Relaxed point defects in ScIrZn (Cmcm)

Each is one defect in a periodic cell, named by the atoms that it adds and removes. Nearby atoms may have rearranged, and its site needn't be the most stable one. Unless it was free, the lattice is the bulk crystal's, which may come from another functional.

One Zn vacancy (Ir16Sc16Zn15), relaxed in r2SCAN:
47
Lattice="8.2552 0 -5.2774 8.2552 0 5.2774 0 -9.2078 5.2774" pbc="T T T"
Zn 8.255 -0.006 -2.748
Zn 4.128 0 -2.639
Ir 8.255 -5.418 -1.32
Sc 8.255 -2.628 -1.327
Ir 6.213 -0.82 -1.344
Ir 10.297 -0.82 -1.344
Zn 6.19 -4.597 -0.002
Zn 10.32 -4.597 -0.002
Zn 4.168 0 0
Zn 8.255 0 0
Zn 12.343 0 0
Ir 6.177 -8.371 1.288
Ir 10.333 -8.371 1.288
Sc 4.143 -6.589 1.317
Sc 8.255 -6.612 1.272
Sc 12.367 -6.589 1.317
Ir 4.129 -3.768 1.318
Ir 8.255 -3.789 1.332
Ir 12.381 -3.768 1.318
Sc 2.055 -1.959 1.31
Sc 6.208 -1.964 1.334
Sc 10.302 -1.964 1.334
Sc 14.456 -1.959 1.31
Zn 2.074 -4.604 2.639
Zn 6.186 -4.604 2.639
Zn 10.324 -4.604 2.639
Zn 14.436 -4.604 2.639
Zn 4.128 0 2.639
Sc 6.208 -7.244 3.943
Sc 10.302 -7.244 3.943
Ir 8.255 -5.418 3.945
Sc 2.055 -7.249 3.967
Sc 14.456 -7.249 3.967
Ir 4.129 -5.44 3.96
Ir 12.381 -5.44 3.96
Sc 4.143 -2.619 3.96
Sc 8.255 -2.596 4.005
Sc 12.367 -2.619 3.96
Ir 6.177 -0.837 3.99
Ir 10.333 -0.837 3.99
Zn 6.19 -4.61 5.279
Zn 10.32 -4.61 5.279
Ir 6.213 -8.388 6.621
Ir 10.297 -8.388 6.621
Sc 8.255 -6.58 6.605
Ir 8.255 -3.79 6.598
Zn 8.255 -9.202 8.025
